Relaxed structures from a DFT study of interstitial H in amorphous In-Zn oxide (In:Zn = 1:3)

They can include metastable forms and reference structures, such as a clean host or a free molecule. Learned potentials proposed many of the starting structures, and made any amorphous part.

A periodic cell (HIn18O81Zn54, charge +1), relaxed in r2SCAN:
154
Lattice="12.4634 0 0 0 12.4634 0 0 0 12.4634" pbc="T T T"
O 10.437 3.456 0.143
O 10.487 6.952 0.172
O 3.32 3.663 0.353
Zn 7.697 7.815 0.368
Zn 7.185 4.868 0.651
Zn 4.334 2.06 0.855
Zn 11.18 5.068 0.852
O 6.165 11.809 0.911
Zn 4.106 5.325 0.969
In 10.556 9.096 0.969
O 0.685 1.988 1.092
Zn 2.848 8.179 1.201
O 4.817 8.787 1.188
Zn 9.97 12.11 1.209
Zn 8.948 2.783 1.265
Zn 1.602 3.891 1.266
Zn 0.745 10.455 1.25
O 0.127 8.44 1.38
O 8.907 10.377 1.364
In 4.307 10.979 1.353
O 3.261 0.494 1.539
O 2.623 6.359 1.73
O 5.797 2.472 1.935
O 2.453 9.974 1.901
Zn 6.725 0.822 1.953
O 8.755 1.008 1.977
O 5.728 5.582 1.977
O 11.537 11.099 1.96
O 8.331 4.393 2.244
O 7.805 7.546 2.214
O 11.316 5.66 2.705
In 5.727 7.646 2.774
Zn 6.384 3.99 2.933
In 9.251 6.172 2.945
O 10.169 8.281 2.925
Zn 0.318 1.699 2.986
O 1.354 3.424 3.226
In 12.142 7.77 3.436
Zn 3.06 0.503 3.54
In 8.546 9.504 3.453
Zn 2.89 6.587 3.603
O 6.488 9.537 3.619
O 4.1 11.309 3.59
O 11.046 1.135 3.863
Zn 0.196 4.801 3.928
O 6.744 0.593 4.002
O 3.873 8.233 4.043
In 11.626 11.481 4.027
In 8.852 0.759 4.089
In 2.607 9.908 4.086
O 1.171 0.3 4.156
O 0.458 9.662 4.21
Zn 5.906 11.336 4.252
O 1.127 6.525 4.377
O 9.369 11.221 4.491
O 3.55 5.022 4.596
Zn 2.656 3.141 4.683
O 6.258 3.74 4.822
O 6.112 6.961 4.828
O 8.777 5.613 4.941
O 3.713 1.575 5.106
Zn 5.718 1.854 5.093
Zn 5.459 8.827 5.332
O 11.62 4.021 5.399
H 2.935 5.103 5.359
Zn 5.286 5.334 5.426
O 11.302 7.269 5.355
Zn 10.893 2.223 5.513
O 8.956 2.184 5.63
Zn 8.042 3.91 5.566
O 8.717 8.762 5.688
Zn 10.538 5.521 5.76
Zn 7.756 7.07 5.833
O 6.208 10.704 6.041
Zn 0.789 0.558 6.067
O 11.883 11.552 6.142
Zn 0.631 6.983 6.232
Zn 0.417 9.913 6.237
O 1.939 3.915 6.317
O 2.387 10.063 6.256
In 8.22 10.613 6.654
Zn 0.198 3.537 7.025
O 5.836 1.724 7.051
O 11.947 1.708 7.119
In 10.321 8.178 7.08
O 4.808 8.611 7.172
O 4.725 5.249 7.349
Zn 2.938 8.474 7.322
In 3.833 1.153 7.419
O 12.378 8.531 7.412
O 8.734 0.006 7.647
O 7.784 3.825 7.566
O 10.326 6.128 7.588
O 2.014 6.804 7.611
O 1.814 0.459 7.729
Zn 8.402 1.922 7.701
O 7.404 6.817 7.727
Zn 10.718 11.966 7.655
Zn 5.36 10.431 7.794
Zn 5.44 6.944 7.914
O 9.979 10.079 7.92
In 5.741 3.537 8.117
In 2.645 4.773 8.072
Zn 2.381 11.09 8.05
Zn 8.621 5.427 8.359
O 4.185 11.772 8.515
O 3.691 2.884 8.588
O 7.15 10.157 8.566
O 0.412 4.31 8.771
Zn 0.335 1.255 8.96
Zn 0.869 8.059 9.02
Zn 11.449 5.577 9.106
O 2.146 9.513 9.112
Zn 7.368 8.314 9.218
Zn 7.493 11.974 9.264
O 11.434 12.326 9.448
O 9.219 7.951 9.645
O 8.799 2.077 9.726
O 5.653 7.531 9.772
O 9.732 5.051 9.947
In 9.739 9.874 10.015
O 6.25 0.654 10.075
O 12.364 6.938 10.135
O 5.773 3.908 10.201
O 2.72 4.845 10.197
Zn 9.791 0.636 10.44
Zn 4.627 12.234 10.499
Zn 3.857 3.21 10.636
O 0.715 2.037 10.75
Zn 0.931 4.046 10.666
Zn 5.987 5.771 10.712
Zn 6.892 2.23 10.803
O 8.68 11.473 10.806
Zn 9.25 3.551 10.963
Zn 9.441 6.63 11.028
Zn 2.339 9.976 10.984
Zn 2.912 6.465 11.066
Zn 11.928 11.531 11.205
O 3.775 1.357 11.376
In 5.148 8.622 11.54
O 11.2 9.73 11.504
O 4.159 10.546 11.505
O 7.18 9.149 11.629
O 2.153 8.096 11.731
O 7.613 6.187 11.784
O 4.619 6.515 11.921
O 1.257 11.364 11.938
O 10.8 0.436 12.117
In 0.197 7.189 12.138
Zn 11.744 2.117 12.217
O 7.715 3.196 12.205
In 1.952 0.89 12.281
O 0.516 5.011 12.399
Zn 7.546 10.906 12.402

A periodic cell (HIn18O81Zn54, charge +1), relaxed in HSE06:
154
Lattice="12.4634 0 0 0 12.4634 0 0 0 12.4634" pbc="T T T"
O 10.451 3.454 0.136
O 10.495 6.958 0.17
O 3.329 3.668 0.369
Zn 7.679 7.796 0.376
Zn 7.2 4.85 0.661
Zn 11.184 5.074 0.845
Zn 4.324 2.061 0.87
O 6.165 11.789 0.942
Zn 4.118 5.331 0.99
In 10.565 9.092 0.97
O 0.703 1.984 1.087
Zn 2.861 8.172 1.194
O 4.825 8.779 1.199
Zn 0.751 10.449 1.249
Zn 9.98 12.106 1.217
Zn 8.957 2.781 1.256
Zn 1.607 3.896 1.261
O 0.12 8.434 1.376
O 8.926 10.363 1.353
In 4.308 10.971 1.357
O 3.265 0.483 1.536
O 2.632 6.359 1.738
O 5.814 2.468 1.918
O 2.462 9.969 1.899
Zn 6.737 0.815 1.964
O 8.767 1.01 1.992
O 5.74 5.587 1.993
O 11.55 11.106 1.966
O 8.341 4.388 2.249
O 7.813 7.533 2.222
O 11.293 5.663 2.704
In 5.745 7.651 2.783
Zn 6.388 3.981 2.933
O 10.168 8.285 2.919
Zn 0.322 1.705 2.984
In 9.243 6.166 2.953
O 1.34 3.435 3.228
In 12.132 7.779 3.428
In 8.563 9.516 3.443
Zn 3.061 0.483 3.549
Zn 2.886 6.585 3.61
O 6.517 9.531 3.611
O 4.101 11.295 3.592
O 11.05 1.143 3.869
Zn 0.179 4.812 3.926
O 6.756 0.588 4.016
O 3.878 8.235 4.035
In 11.63 11.495 4.019
In 8.86 0.752 4.094
In 2.614 9.895 4.073
O 1.168 0.304 4.153
O 0.469 9.667 4.188
Zn 5.919 11.324 4.241
O 1.114 6.543 4.359
O 9.397 11.224 4.443
O 3.545 5.029 4.605
Zn 2.647 3.155 4.689
O 6.254 3.741 4.823
O 6.111 6.97 4.835
O 8.77 5.612 4.942
O 3.704 1.585 5.106
Zn 5.714 1.853 5.098
O 11.303 7.274 5.338
Zn 5.448 8.823 5.333
O 11.611 4.042 5.41
H 2.932 5.096 5.368
Zn 5.281 5.337 5.423
Zn 10.893 2.24 5.51
O 8.957 2.173 5.63
Zn 8.035 3.9 5.571
O 8.726 8.778 5.694
Zn 10.525 5.539 5.763
Zn 7.759 7.079 5.836
O 6.212 10.684 6.032
Zn 0.777 0.556 6.067
O 11.873 11.55 6.132
Zn 0.642 6.986 6.216
Zn 0.431 9.926 6.203
O 2.393 10.069 6.239
O 1.939 3.958 6.318
In 8.195 10.583 6.693
Zn 0.202 3.557 7.026
In 10.343 8.198 7.034
O 5.817 1.739 7.059
O 11.963 1.73 7.108
O 4.793 8.612 7.175
Zn 2.926 8.491 7.337
In 3.826 1.169 7.419
O 4.726 5.256 7.353
O 12.386 8.542 7.375
O 7.777 3.824 7.569
O 10.318 6.173 7.584
O 2.011 6.813 7.614
O 8.727 12.44 7.64
O 1.823 0.468 7.717
Zn 8.408 1.91 7.702
O 7.4 6.83 7.73
Zn 10.709 11.924 7.659
Zn 5.346 10.433 7.781
Zn 5.442 6.956 7.918
O 9.968 10.047 7.943
Zn 2.396 11.101 8.035
In 5.734 3.551 8.105
In 2.646 4.79 8.07
Zn 8.621 5.439 8.348
O 4.189 11.791 8.503
O 3.688 2.899 8.568
O 7.126 10.15 8.568
O 0.401 4.339 8.768
Zn 0.331 1.249 8.951
Zn 0.85 8.076 8.999
Zn 11.438 5.606 9.104
O 2.126 9.534 9.108
Zn 7.351 8.316 9.241
Zn 7.498 11.952 9.282
O 11.44 12.315 9.438
O 8.809 2.058 9.719
O 9.179 7.955 9.71
O 5.633 7.528 9.785
O 9.728 5.047 9.937
In 9.758 9.846 10.034
O 6.268 0.623 10.12
O 12.345 6.976 10.133
O 5.774 3.902 10.185
O 2.717 4.84 10.187
Zn 9.792 0.605 10.432
Zn 4.622 12.235 10.5
Zn 3.858 3.203 10.617
O 0.714 2.036 10.746
Zn 0.93 4.042 10.652
Zn 5.979 5.77 10.72
Zn 6.903 2.233 10.784
O 8.694 11.438 10.804
Zn 9.266 3.537 10.951
Zn 9.431 6.604 11.044
Zn 2.337 9.969 10.987
Zn 2.909 6.444 11.088
Zn 11.93 11.537 11.21
O 3.758 1.357 11.369
O 11.209 9.735 11.514
O 4.156 10.528 11.509
In 5.138 8.614 11.552
O 2.142 8.085 11.731
O 7.148 9.137 11.655
O 7.603 6.172 11.796
O 4.614 6.516 11.93
O 1.261 11.375 11.938
O 10.796 0.436 12.115
In 0.187 7.198 12.128
Zn 11.754 2.106 12.223
O 7.732 3.19 12.194
In 1.958 0.888 12.283
O 0.518 5.03 12.391
Zn 7.541 10.886 12.415

A periodic cell (HIn18O81Zn54, charge +1), relaxed in r2SCAN:
154
Lattice="12.4634 0 0 0 12.4634 0 0 0 12.4634" pbc="T T T"
O 10.461 6.977 0.178
O 3.325 3.687 0.345
Zn 7.685 7.76 0.4
Zn 4.315 2.04 0.847
Zn 7.224 4.809 0.811
Zn 10.966 5.033 0.888
O 6.159 11.865 0.92
Zn 4.09 5.377 0.968
In 10.555 9.121 0.95
O 0.702 2.006 1.088
Zn 9.025 2.78 1.196
Zn 2.836 8.165 1.238
O 4.816 8.773 1.205
Zn 9.976 12.135 1.194
Zn 1.589 3.923 1.284
Zn 0.752 10.469 1.252
O 0.131 8.469 1.359
O 8.911 10.415 1.37
In 4.321 10.978 1.371
O 3.253 0.486 1.547
O 2.593 6.352 1.761
O 8.868 4.61 1.884
O 5.768 5.588 1.949
O 2.461 9.977 1.899
Zn 6.725 0.898 1.961
O 8.761 1.05 1.964
O 5.74 2.533 1.954
O 11.547 11.129 1.952
O 7.806 7.602 2.266
O 11.439 5.746 2.69
In 5.723 7.639 2.805
O 10.206 8.342 2.927
Zn 0.358 1.721 3
In 9.339 6.288 2.973
Zn 5.467 4.026 3.101
O 1.389 3.416 3.273
In 12.202 7.769 3.401
In 8.534 9.532 3.433
Zn 3.071 0.518 3.563
O 4.099 11.308 3.6
Zn 2.948 6.42 3.68
O 6.468 9.544 3.66
O 11.067 1.164 3.865
Zn 0.231 4.818 3.9
O 6.771 0.59 3.989
O 3.853 8.183 4.047
In 11.634 11.499 4.013
In 8.882 0.785 4.076
O 3.864 4.769 4.126
In 2.622 9.883 4.081
O 1.182 0.295 4.154
O 0.476 9.665 4.206
Zn 5.904 11.35 4.267
O 1.183 6.521 4.434
O 9.367 11.238 4.484
Zn 2.753 3.318 4.79
O 6.249 3.751 4.882
O 8.822 5.623 4.921
O 6.069 6.938 4.866
O 3.771 1.561 5.13
Zn 5.79 1.866 5.085
O 11.29 7.297 5.314
Zn 5.441 8.823 5.338
O 11.726 4.049 5.447
Zn 10.926 2.263 5.516
Zn 8.041 3.934 5.507
Zn 5.148 5.34 5.465
O 8.986 2.219 5.612
O 8.674 8.77 5.668
Zn 10.584 5.523 5.76
Zn 7.742 7.048 5.804
Zn 0.809 0.571 6.057
O 6.165 10.744 6.079
O 11.87 11.583 6.129
Zn 0.596 7.1 6.201
Zn 0.425 9.964 6.221
O 2.389 10.126 6.256
O 2.134 3.647 6.608
In 8.196 10.627 6.641
In 10.287 8.21 7.028
O 5.951 1.677 7.059
O 11.972 1.714 7.124
Zn 0.251 3.516 7.079
O 4.804 8.575 7.178
In 3.999 0.891 7.273
O 4.633 5.237 7.389
Zn 2.938 8.597 7.364
O 12.325 8.606 7.403
O 7.754 3.843 7.536
O 8.719 0.009 7.626
O 10.308 6.169 7.565
O 1.947 6.976 7.606
Zn 10.698 11.964 7.647
O 1.867 0.461 7.694
Zn 8.331 1.918 7.654
O 7.384 6.812 7.703
H 2.989 2.905 7.807
Zn 5.386 10.345 7.849
Zn 5.439 6.917 7.933
O 9.942 10.086 7.917
In 5.721 3.515 8.068
In 2.533 5.073 8.071
Zn 2.311 11.118 8.114
Zn 8.607 5.428 8.327
O 3.68 2.644 8.49
O 4.186 11.671 8.541
O 7.176 10.14 8.588
O 0.412 4.445 8.755
Zn 0.369 1.22 8.942
Zn 11.394 5.658 9.12
Zn 0.751 8.168 9.053
O 2.099 9.544 9.146
Zn 7.369 8.276 9.205
Zn 7.487 11.996 9.252
O 11.439 12.335 9.428
O 8.748 2.057 9.696
O 9.203 7.935 9.667
O 5.664 7.509 9.785
O 9.688 5.065 9.924
O 6.202 0.663 10.023
In 9.665 9.874 10.017
O 5.693 3.873 10.149
O 2.735 4.829 10.148
O 12.371 6.957 10.164
Zn 9.787 0.65 10.429
Zn 4.623 12.217 10.525
O 0.76 2.048 10.704
Zn 3.839 3.252 10.738
Zn 0.888 4.068 10.655
Zn 5.993 5.723 10.748
Zn 6.864 2.205 10.81
O 8.647 11.499 10.809
Zn 9.203 3.54 10.913
Zn 2.341 9.948 11.036
Zn 2.877 6.451 11.073
Zn 9.383 6.609 11.06
Zn 11.92 11.517 11.178
O 3.772 1.366 11.378
O 11.156 9.749 11.478
O 4.165 10.532 11.521
In 5.162 8.6 11.56
O 7.187 9.139 11.685
O 7.577 6.137 11.83
O 2.139 8.074 11.754
O 4.593 6.5 11.899
O 1.249 11.366 11.93
O 10.811 0.431 12.092
Zn 11.793 2.096 12.169
O 7.679 3.172 12.209
In 0.178 7.122 12.192
In 1.95 0.881 12.287
O 10.474 3.409 12.44
O 0.477 4.984 12.399
Zn 7.532 10.914 12.428

A periodic cell (HIn18O81Zn54, charge +1), relaxed in HSE06:
154
Lattice="12.4634 0 0 0 12.4634 0 0 0 12.4634" pbc="T T T"
O 10.465 6.983 0.177
O 3.337 3.692 0.347
Zn 7.668 7.752 0.408
Zn 7.246 4.809 0.818
Zn 4.297 2.037 0.866
Zn 10.96 5.04 0.891
Zn 4.108 5.382 0.977
In 10.563 9.117 0.953
O 6.157 11.844 0.953
O 0.72 2.007 1.084
Zn 9.032 2.778 1.185
Zn 2.847 8.156 1.226
O 4.823 8.763 1.213
Zn 9.983 12.132 1.204
Zn 1.596 3.937 1.275
Zn 0.758 10.459 1.253
O 0.122 8.46 1.354
O 8.928 10.4 1.359
In 4.319 10.969 1.373
O 3.251 0.47 1.545
O 2.601 6.345 1.756
O 8.889 4.613 1.887
O 2.469 9.967 1.897
Zn 6.731 0.89 1.98
O 8.769 1.053 1.978
O 5.727 2.514 1.973
O 5.781 5.59 1.961
O 11.56 11.135 1.957
O 7.811 7.592 2.272
O 11.427 5.757 2.696
In 5.74 7.645 2.813
O 10.202 8.341 2.921
Zn 0.366 1.732 3
In 9.337 6.288 2.976
Zn 5.481 4.024 3.106
O 1.382 3.432 3.275
In 12.194 7.774 3.391
In 8.55 9.543 3.424
Zn 3.071 0.494 3.576
O 6.497 9.539 3.649
O 4.099 11.288 3.602
Zn 2.946 6.414 3.671
O 11.072 1.175 3.87
Zn 0.22 4.829 3.905
O 6.788 0.579 4.01
O 3.863 8.18 4.038
In 11.639 11.516 4.005
In 8.892 0.778 4.08
O 3.869 4.772 4.13
In 2.629 9.863 4.068
O 1.179 0.303 4.154
O 0.488 9.667 4.181
Zn 5.915 11.335 4.255
O 1.178 6.541 4.414
O 9.401 11.242 4.43
Zn 2.756 3.326 4.792
O 6.248 3.746 4.89
O 8.818 5.626 4.917
O 6.073 6.946 4.871
O 3.772 1.558 5.14
Zn 5.796 1.859 5.1
O 11.295 7.303 5.299
Zn 5.434 8.817 5.338
Zn 10.922 2.278 5.516
Zn 8.037 3.93 5.513
O 11.716 4.069 5.457
Zn 5.152 5.342 5.464
O 8.983 2.21 5.61
O 8.687 8.787 5.674
Zn 10.572 5.541 5.762
Zn 7.748 7.059 5.808
Zn 0.796 0.572 6.061
O 6.17 10.713 6.065
O 11.86 11.582 6.117
Zn 0.605 7.105 6.184
Zn 0.437 9.976 6.184
O 2.395 10.12 6.239
O 2.137 3.669 6.615
In 8.17 10.596 6.682
In 10.31 8.229 6.988
O 5.938 1.691 7.078
O 11.979 1.732 7.118
Zn 0.253 3.53 7.078
O 4.785 8.573 7.18
In 3.985 0.916 7.275
O 4.633 5.244 7.394
Zn 2.922 8.598 7.37
O 12.334 8.619 7.369
O 7.748 3.847 7.54
O 10.301 6.21 7.561
O 1.94 6.971 7.602
Zn 10.688 11.928 7.648
O 8.708 12.444 7.62
O 1.868 0.463 7.687
Zn 8.322 1.905 7.654
O 7.382 6.826 7.706
H 2.995 2.931 7.793
Zn 5.367 10.346 7.83
Zn 5.442 6.929 7.935
O 9.932 10.057 7.939
In 5.719 3.531 8.063
In 2.53 5.082 8.073
Zn 2.332 11.12 8.092
Zn 8.609 5.441 8.319
O 3.678 2.66 8.471
O 4.192 11.695 8.522
O 7.147 10.134 8.588
O 0.404 4.468 8.75
Zn 0.361 1.211 8.937
Zn 0.736 8.184 9.031
Zn 11.386 5.68 9.116
O 2.088 9.558 9.141
Zn 7.355 8.281 9.226
Zn 7.488 11.971 9.271
O 11.438 12.321 9.421
O 8.752 2.042 9.694
O 9.168 7.941 9.725
O 5.647 7.509 9.795
O 9.686 5.063 9.916
In 9.691 9.851 10.034
O 6.221 0.63 10.076
O 5.693 3.87 10.138
O 2.73 4.827 10.136
O 12.348 6.994 10.158
Zn 9.785 0.622 10.421
Zn 4.614 12.22 10.526
Zn 0.885 4.062 10.641
O 0.754 2.045 10.703
Zn 3.839 3.252 10.739
Zn 6.875 2.212 10.794
Zn 5.985 5.728 10.754
O 8.663 11.465 10.807
Zn 9.218 3.529 10.906
Zn 2.335 9.942 11.035
Zn 2.87 6.435 11.091
Zn 9.373 6.587 11.073
Zn 11.919 11.527 11.189
O 3.752 1.365 11.377
O 11.166 9.754 11.49
O 4.16 10.515 11.522
In 5.152 8.596 11.569
O 7.154 9.132 11.707
O 7.567 6.132 11.839
O 2.123 8.065 11.752
O 4.586 6.507 11.902
O 1.251 11.375 11.931
O 10.803 0.435 12.093
Zn 11.8 2.09 12.178
O 7.689 3.17 12.206
In 0.163 7.131 12.177
In 1.951 0.877 12.291
O 10.486 3.41 12.435
O 0.479 5.004 12.387
Zn 7.526 10.898 12.439

A periodic cell (HIn18O81Zn54, charge +1), relaxed in r2SCAN:
154
Lattice="12.4634 0 0 0 12.4634 0 0 0 12.4634" pbc="T T T"
O 10.458 3.367 0.017
Zn 7.594 10.914 0.01
O 10.403 7.013 0.166
O 3.317 3.718 0.307
Zn 7.814 7.711 0.4
O 6.059 11.965 0.668
Zn 4.263 2.071 0.83
Zn 7.239 4.808 0.756
Zn 10.901 5.04 0.88
Zn 4.085 5.415 0.939
In 10.533 9.147 0.969
O 0.734 1.931 1.084
Zn 8.999 2.761 1.227
Zn 1.549 3.928 1.214
Zn 2.816 8.185 1.196
O 4.828 8.756 1.235
Zn 0.749 10.454 1.221
Zn 10.013 12.161 1.246
O 0.096 8.476 1.354
O 8.897 10.471 1.439
In 4.319 10.9 1.442
O 3.264 0.415 1.453
O 2.565 6.373 1.698
Zn 6.685 0.888 1.936
O 5.69 2.501 1.944
O 8.864 4.613 1.87
O 5.793 5.581 1.889
O 2.434 9.958 1.946
O 8.707 1.025 1.982
O 11.565 11.133 1.982
O 7.816 7.609 2.277
O 11.392 5.796 2.665
In 5.742 7.621 2.8
O 10.192 8.373 2.949
Zn 0.32 1.736 2.993
In 9.318 6.288 2.991
O 1.279 3.485 3.149
Zn 5.511 4.022 3.062
Zn 2.951 0.478 3.372
In 12.174 7.792 3.432
In 8.525 9.531 3.484
Zn 2.921 6.497 3.615
O 6.456 9.577 3.629
O 4.07 11.328 3.621
O 11.038 1.126 3.83
Zn 0.142 4.853 3.877
O 6.711 0.584 3.988
O 3.917 4.88 3.99
O 3.872 8.198 4.047
In 8.833 0.75 4.088
In 2.609 9.863 4.125
In 11.675 11.505 4.053
O 1.181 0.342 4.215
O 0.46 9.668 4.234
Zn 5.862 11.346 4.343
O 1.17 6.523 4.4
Zn 2.641 3.583 4.577
O 9.344 11.23 4.568
O 3.725 1.797 4.674
O 6.098 6.94 4.838
O 6.225 3.708 4.87
O 8.796 5.595 4.918
Zn 5.739 1.829 5.167
Zn 5.445 8.799 5.342
O 11.644 4.008 5.378
Zn 5.147 5.345 5.413
O 11.301 7.265 5.351
H 3.355 1.542 5.532
Zn 10.927 2.197 5.494
Zn 8.023 3.899 5.475
O 8.979 2.189 5.607
O 8.699 8.727 5.723
Zn 10.556 5.506 5.758
Zn 7.747 7.026 5.822
O 6.212 10.671 6.101
Zn 0.896 0.539 6.175
Zn 0.624 6.977 6.235
O 11.934 11.563 6.167
Zn 0.395 9.884 6.266
O 2.372 10.013 6.276
O 2.023 3.711 6.355
In 8.254 10.624 6.64
Zn 0.23 3.494 6.985
O 5.627 1.681 7.095
O 11.969 1.673 7.112
In 10.3 8.164 7.13
O 4.787 8.542 7.171
O 4.638 5.243 7.308
Zn 2.912 8.437 7.387
O 12.348 8.506 7.439
O 7.749 3.787 7.51
O 8.706 0.035 7.645
O 10.306 6.093 7.577
O 1.966 6.772 7.637
Zn 8.457 1.951 7.679
O 7.351 6.721 7.703
Zn 10.737 11.985 7.665
O 1.939 0.456 7.86
Zn 5.39 6.891 7.948
O 9.985 10.117 7.917
Zn 5.408 10.294 7.862
In 5.701 3.572 8.043
Zn 2.384 11.04 8.04
In 2.594 4.747 8.054
Zn 8.607 5.36 8.328
In 4.154 0.961 8.451
O 7.236 10.143 8.605
O 0.395 4.274 8.742
O 4.174 11.418 8.743
O 3.709 2.929 8.783
Zn 0.391 1.239 8.969
Zn 11.431 5.537 9.096
Zn 0.795 8.02 9.07
Zn 7.386 8.228 9.089
O 2.102 9.441 9.114
Zn 7.427 12.056 9.207
O 9.242 7.952 9.541
O 11.411 12.391 9.455
O 8.714 2.066 9.72
O 5.695 7.561 9.773
O 6.038 0.739 9.903
O 9.697 5.028 9.925
In 9.522 9.922 9.999
O 5.811 3.965 10.148
O 2.661 4.939 10.182
O 12.297 6.893 10.186
Zn 9.777 0.67 10.464
O 0.772 2.045 10.74
Zn 6.856 2.296 10.71
Zn 0.9 4.081 10.663
Zn 6.039 5.792 10.737
Zn 3.863 3.384 10.75
O 8.54 11.584 10.797
Zn 2.396 9.968 10.95
Zn 9.195 3.55 10.968
Zn 2.889 6.57 11.006
Zn 9.457 6.651 10.963
Zn 11.889 11.495 11.162
Zn 5.006 12.219 11.225
O 3.807 1.36 11.376
O 11 9.799 11.479
In 5.25 8.604 11.592
O 4.182 10.479 11.643
O 2.09 8.121 11.749
O 7.278 9.136 11.735
O 7.646 6.138 11.789
O 4.603 6.546 11.872
O 1.233 11.322 11.888
O 10.801 0.423 12.114
In 1.949 0.838 12.213
Zn 11.804 2.084 12.194
O 7.663 3.124 12.228
In 0.165 7.103 12.209
O 0.398 4.965 12.408

A periodic cell (HIn18O81Zn54, charge +1), relaxed in HSE06:
154
Lattice="12.4634 0 0 0 12.4634 0 0 0 12.4634" pbc="T T T"
O 10.471 3.37 0.013
Zn 7.592 10.893 0.014
O 10.412 7.017 0.168
O 3.321 3.724 0.314
Zn 7.781 7.703 0.416
O 6.054 11.953 0.679
Zn 7.254 4.798 0.771
Zn 4.248 2.076 0.851
Zn 10.904 5.046 0.883
Zn 4.097 5.42 0.947
In 10.537 9.135 0.969
O 0.746 1.935 1.082
Zn 9.01 2.757 1.216
Zn 1.553 3.947 1.215
Zn 2.821 8.178 1.185
O 4.827 8.752 1.243
Zn 0.749 10.446 1.225
O 0.088 8.467 1.349
Zn 10.019 12.155 1.254
O 8.914 10.454 1.427
In 4.309 10.891 1.437
O 3.261 0.407 1.457
O 2.574 6.37 1.7
Zn 6.69 0.89 1.945
O 8.877 4.609 1.88
O 5.799 5.587 1.902
O 2.436 9.951 1.943
O 8.715 1.025 1.996
O 5.688 2.499 1.951
O 11.572 11.139 1.995
O 7.821 7.594 2.291
O 11.379 5.803 2.675
In 5.753 7.629 2.807
O 10.19 8.371 2.943
Zn 0.325 1.743 2.992
In 9.315 6.282 2.994
Zn 5.514 4.024 3.07
O 1.269 3.498 3.155
Zn 2.959 0.457 3.384
In 12.166 7.795 3.423
In 8.54 9.534 3.478
Zn 2.92 6.489 3.611
O 6.482 9.573 3.61
O 4.072 11.305 3.612
O 11.039 1.128 3.835
Zn 0.13 4.862 3.887
O 6.72 0.578 3.998
O 3.914 4.876 4.002
O 3.877 8.196 4.039
In 11.684 11.519 4.048
In 8.838 0.743 4.092
In 2.614 9.846 4.11
O 1.179 0.347 4.211
O 0.469 9.669 4.211
Zn 5.876 11.332 4.321
O 1.164 6.541 4.384
Zn 2.638 3.578 4.584
O 9.346 11.231 4.551
O 3.724 1.79 4.682
O 6.097 6.947 4.841
O 6.225 3.71 4.875
O 8.791 5.596 4.916
Zn 5.743 1.831 5.172
O 11.306 7.264 5.334
Zn 5.436 8.794 5.34
O 11.636 4.024 5.395
Zn 5.147 5.346 5.416
H 3.362 1.537 5.539
Zn 10.923 2.211 5.49
Zn 8.019 3.894 5.482
O 8.975 2.18 5.602
O 8.708 8.737 5.716
Zn 10.543 5.519 5.765
Zn 7.748 7.032 5.824
O 6.217 10.647 6.077
Zn 0.882 0.541 6.177
Zn 0.639 6.978 6.22
Zn 0.41 9.894 6.233
O 11.925 11.56 6.153
O 2.379 10.017 6.255
O 2.019 3.74 6.363
In 8.238 10.607 6.652
Zn 0.23 3.499 6.996
O 5.634 1.696 7.105
O 11.969 1.682 7.107
In 10.322 8.181 7.07
O 4.772 8.537 7.17
O 4.643 5.243 7.319
Zn 2.901 8.452 7.396
O 12.355 8.515 7.402
O 7.746 3.789 7.517
O 8.703 0.014 7.637
O 10.296 6.139 7.575
O 1.967 6.775 7.637
Zn 8.454 1.942 7.68
O 7.352 6.743 7.707
Zn 10.728 11.961 7.66
Zn 5.398 10.29 7.836
O 1.941 0.464 7.852
Zn 5.398 6.9 7.949
O 9.977 10.089 7.92
In 5.7 3.581 8.045
Zn 2.399 11.052 8.02
In 2.595 4.756 8.054
Zn 8.606 5.377 8.322
In 4.17 0.969 8.449
O 7.216 10.142 8.584
O 0.38 4.3 8.743
O 4.182 11.439 8.707
O 3.718 2.923 8.775
Zn 0.393 1.22 8.966
Zn 0.781 8.04 9.047
Zn 11.419 5.567 9.096
Zn 7.376 8.244 9.113
O 2.087 9.465 9.109
Zn 7.425 12.029 9.218
O 11.411 12.369 9.448
O 9.206 7.963 9.609
O 8.723 2.052 9.72
O 5.681 7.562 9.784
O 6.044 0.725 9.918
O 9.689 5.031 9.921
In 9.575 9.907 10.002
O 5.814 3.965 10.141
O 2.659 4.928 10.17
O 12.291 6.925 10.181
Zn 9.774 0.639 10.454
O 0.77 2.035 10.741
Zn 6.869 2.301 10.695
Zn 3.864 3.377 10.745
Zn 0.897 4.075 10.652
Zn 6.035 5.797 10.744
O 8.555 11.541 10.786
Zn 9.211 3.541 10.961
Zn 2.885 6.551 11.015
Zn 9.435 6.634 10.985
Zn 2.387 9.966 10.952
Zn 11.895 11.509 11.179
Zn 5.006 12.231 11.257
O 3.8 1.362 11.391
O 11.019 9.804 11.494
In 5.229 8.601 11.598
O 4.177 10.469 11.644
O 2.08 8.111 11.743
O 7.634 6.13 11.809
O 7.232 9.125 11.765
O 4.595 6.552 11.874
O 1.239 11.338 11.896
O 10.791 0.427 12.115
In 1.952 0.843 12.221
Zn 11.809 2.076 12.203
O 7.675 3.118 12.224
In 0.153 7.112 12.194
O 0.4 4.985 12.4
